Relaxed structures: Fm-3m LiI(100) on P42/mnm SnO2(100)

5 cells of LiI(100) on 6 of SnO2(100), with [031] along [010]; the film is strained by +1.8% and +0.7% in the plane and −0.6% along its normal. The learned potential PET-MAD placed the film on the substrate, for up to three pairs of terminations. DFT then relaxed up to 6 Å on each side of the interface, with the rest of the substrate held and the rest of the film rigid, and the same atoms of each slab alone.

The interface (35 I, 35 Li, 96 O and 48 Sn atoms), relaxed in r2SCAN+rVV10:
214
Lattice="0 9.5039 0 -9.6145 0 0 0 0 53.76" pbc="T T F"
O -6.41 1.725 7.17
O -3.206 1.725 7.17
O -0.001 1.725 7.17
O -6.41 6.477 7.17
O -3.206 6.477 7.17
O -0.001 6.477 7.17
Sn -8.013 2.321 8.204
Sn -4.808 2.321 8.204
Sn -1.603 2.321 8.204
Sn -8.013 7.073 8.204
Sn -4.808 7.073 8.204
Sn -1.603 7.073 8.204
O -6.41 3.425 9.063
O -3.205 3.425 9.063
O 0 3.425 9.063
O -6.41 8.177 9.063
O -3.205 8.177 9.063
O 0 8.177 9.063
O -8.013 0.973 9.721
O -4.809 0.973 9.721
O -1.604 0.973 9.721
O -8.013 5.725 9.721
O -4.809 5.725 9.721
O -1.604 5.725 9.721
Sn -6.411 0.005 10.605
Sn -3.206 0.005 10.605
Sn -0.001 0.005 10.605
Sn -6.411 4.757 10.605
Sn -3.206 4.757 10.605
Sn -0.001 4.757 10.605
O -8.013 3.822 11.513
O -4.809 3.822 11.513
O -1.604 3.822 11.513
O -8.013 8.574 11.513
O -4.809 8.574 11.513
O -1.604 8.574 11.513
O -6.41 1.451 12.065
O -3.205 1.451 12.065
O 0 1.451 12.065
O -6.41 6.203 12.065
O -3.205 6.203 12.065
O 0 6.203 12.065
Sn -8.012 2.376 12.977
Sn -4.807 2.376 12.977
Sn -1.602 2.376 12.977
Sn -8.012 7.128 12.977
Sn -4.807 7.128 12.977
Sn -1.602 7.128 12.977
O -6.41 3.3 13.901
O -3.205 3.3 13.901
O 0 3.3 13.901
O -6.41 8.052 13.901
O -3.205 8.052 13.901
O 0 8.052 13.901
O -8.012 0.923 14.43
O -4.807 0.923 14.43
O -1.602 0.923 14.43
O -8.012 5.676 14.43
O -4.807 5.676 14.43
O -1.602 5.676 14.43
Sn -6.41 0 15.354
Sn -3.205 0 15.354
Sn 0 0 15.354
Sn -6.41 4.752 15.354
Sn -3.205 4.752 15.354
Sn 0 4.752 15.354
O -8.012 3.828 16.277
O -4.807 3.828 16.277
O -1.602 3.828 16.277
O -8.012 8.58 16.277
O -4.807 8.58 16.277
O -1.602 8.58 16.277
O -6.41 1.452 16.806
O -3.205 1.452 16.806
O 0 1.452 16.806
O -6.41 6.204 16.806
O -3.205 6.204 16.806
O 0 6.204 16.806
Sn -8.012 2.376 17.73
Sn -4.807 2.376 17.73
Sn -1.602 2.376 17.73
Sn -8.012 7.128 17.73
Sn -4.807 7.128 17.73
Sn -1.602 7.128 17.73
O -6.41 3.3 18.653
O -3.205 3.3 18.653
O 0 3.3 18.653
O -6.41 8.052 18.653
O -3.205 8.052 18.653
O 0 8.052 18.653
O -8.012 0.923 19.182
O -4.807 0.923 19.182
O -1.602 0.923 19.182
O -8.012 5.676 19.182
O -4.807 5.676 19.182
O -1.602 5.676 19.182
Sn -6.41 0 20.105
Sn -3.205 0 20.105
Sn 0 0 20.105
Sn -6.41 4.752 20.105
Sn -3.205 4.752 20.105
Sn 0 4.752 20.105
O -8.014 3.827 21.012
O -4.811 3.819 20.985
O -1.594 3.824 21.008
O -8.013 8.57 21.029
O -4.808 8.578 21.01
O -1.601 8.573 21.034
O -6.432 1.435 21.567
O -3.185 1.439 21.551
O -9.599 1.454 21.58
O -6.422 6.19 21.58
O -3.184 6.192 21.581
O -0.008 6.194 21.595
Sn -4.809 2.364 22.416
Sn -4.802 7.129 22.441
Sn -8.015 2.412 22.495
Sn -1.58 2.404 22.479
Sn -8.029 7.132 22.512
Sn -1.591 7.139 22.529
O -6.385 3.359 23.319
O -3.227 3.36 23.257
O -9.593 3.378 23.409
O -6.391 8.092 23.36
O -3.225 8.1 23.378
O 0 8.127 23.414
O -4.804 1.01 23.937
O -1.606 1.07 24.005
O -4.785 5.838 24.002
O -7.998 1.065 24.053
O -8.013 5.782 24.051
O -1.609 5.768 24.072
Sn -6.372 4.739 24.81
Sn -3.205 4.651 24.782
Sn -6.413 9.47 24.81
Sn -3.201 9.495 24.834
Sn -0.007 0.019 24.949
Sn -9.604 4.683 25.026
O -1.692 3.718 25.711
O -4.788 4.003 25.781
O -7.966 8.676 25.808
O -7.87 3.966 25.883
O -1.649 8.806 25.854
O -4.826 9.078 26.001
Li -1.862 3.07 27.461
I -0.477 6.047 27.5
Li -8.348 8.227 27.603
I -9.192 1.524 27.706
Li -7.399 3.867 27.739
Li -4.865 9.131 27.881
I -6.183 6.588 28.019
I -4.276 3.041 28.735
I -2.606 8.66 29.033
Li -3.656 6.073 29.068
I -7.43 4.049 31.437
I -5.58 0.232 31.639
Li -4.403 3.004 31.59
I -9.234 7.815 31.593
I -1.507 2.196 31.71
Li -2.643 8.999 31.74
I -3.551 5.866 31.775
Li -6.509 6.921 31.811
Li -8.361 1.223 31.853
Li -0.517 5.022 31.874
Li -5.453 0.235 34.651
I -8.338 1.185 34.651
Li -1.607 2.136 34.651
I -4.492 3.086 34.651
Li -7.376 4.036 34.651
I -0.646 4.987 34.651
Li -3.53 5.937 34.651
I -6.415 6.888 34.651
Li -9.299 7.838 34.651
I -2.569 8.788 34.651
I -5.453 0.235 37.618
Li -8.338 1.185 37.618
I -1.607 2.136 37.618
Li -4.492 3.086 37.618
I -7.376 4.036 37.618
Li -0.646 4.987 37.618
I -3.53 5.937 37.618
Li -6.415 6.888 37.618
I -9.299 7.838 37.618
Li -2.569 8.788 37.618
Li -5.453 0.235 40.585
I -8.338 1.185 40.585
Li -1.607 2.136 40.585
I -4.492 3.086 40.585
Li -7.376 4.036 40.585
I -0.646 4.987 40.585
Li -3.53 5.937 40.585
I -6.415 6.888 40.585
Li -9.299 7.838 40.585
I -2.569 8.788 40.585
I -5.451 0.233 43.483
I -1.605 2.134 43.483
I -7.374 4.035 43.483
I -3.528 5.936 43.483
I -9.297 7.836 43.483
Li -8.319 1.194 43.606
Li -4.473 3.095 43.606
Li -0.628 4.996 43.606
Li -6.396 6.896 43.606
Li -2.55 8.797 43.606
Li -5.447 0.24 46.268
Li -1.601 2.14 46.268
Li -7.37 4.041 46.268
Li -3.524 5.942 46.268
Li -9.293 7.843 46.268
I -8.332 1.184 46.52
I -4.486 3.085 46.52
I -0.64 4.986 46.52
I -6.409 6.886 46.52
I -2.563 8.787 46.52

The strained slab of Fm-3m LiI(100) alone (35 I and 35 Li atoms), relaxed in r2SCAN+rVV10:
70
Lattice="0 9.5039 0 -9.6145 0 0 0 0 32" pbc="T T F"
I -8.326 1.3 7.098
I -4.48 3.201 7.098
I -0.634 5.102 7.098
I -6.403 7.003 7.098
I -2.557 8.903 7.098
Li -5.442 0.353 7.35
Li -1.596 2.254 7.35
Li -7.365 4.154 7.35
Li -3.519 6.055 7.35
Li -9.288 7.956 7.35
Li -8.327 1.303 10.014
Li -4.481 3.204 10.014
Li -0.635 5.105 10.014
Li -6.404 7.006 10.014
Li -2.558 8.906 10.014
I -5.444 0.35 10.134
I -1.598 2.251 10.134
I -7.367 4.152 10.134
I -3.521 6.053 10.134
I -9.29 7.954 10.134
Li -5.447 0.351 13.032
I -8.331 1.301 13.032
Li -1.601 2.252 13.032
I -4.486 3.202 13.032
Li -7.37 4.153 13.032
I -0.64 5.103 13.032
Li -3.524 6.053 13.032
I -6.408 7.004 13.032
Li -9.293 7.954 13.032
I -2.563 8.905 13.032
I -5.447 0.351 15.999
Li -8.331 1.301 15.999
I -1.601 2.252 15.999
Li -4.486 3.202 15.999
I -7.37 4.153 15.999
Li -0.64 5.103 15.999
I -3.524 6.053 15.999
Li -6.408 7.004 15.999
I -9.293 7.954 15.999
Li -2.563 8.905 15.999
Li -5.447 0.351 18.966
I -8.331 1.301 18.966
Li -1.601 2.252 18.966
I -4.486 3.202 18.966
Li -7.37 4.153 18.966
I -0.64 5.103 18.966
Li -3.524 6.053 18.966
I -6.408 7.004 18.966
Li -9.293 7.954 18.966
I -2.563 8.905 18.966
I -5.444 0.35 21.865
I -1.599 2.25 21.865
I -7.367 4.151 21.865
I -3.522 6.052 21.865
I -9.29 7.953 21.865
Li -8.313 1.31 21.987
Li -4.467 3.211 21.987
Li -0.621 5.112 21.987
Li -6.39 7.013 21.987
Li -2.544 8.913 21.987
Li -5.44 0.356 24.65
Li -1.595 2.257 24.65
Li -7.363 4.158 24.65
Li -3.518 6.058 24.65
Li -9.286 7.959 24.65
I -8.325 1.3 24.901
I -4.479 3.201 24.901
I -0.634 5.102 24.901
I -6.402 7.003 24.901
I -2.557 8.903 24.901
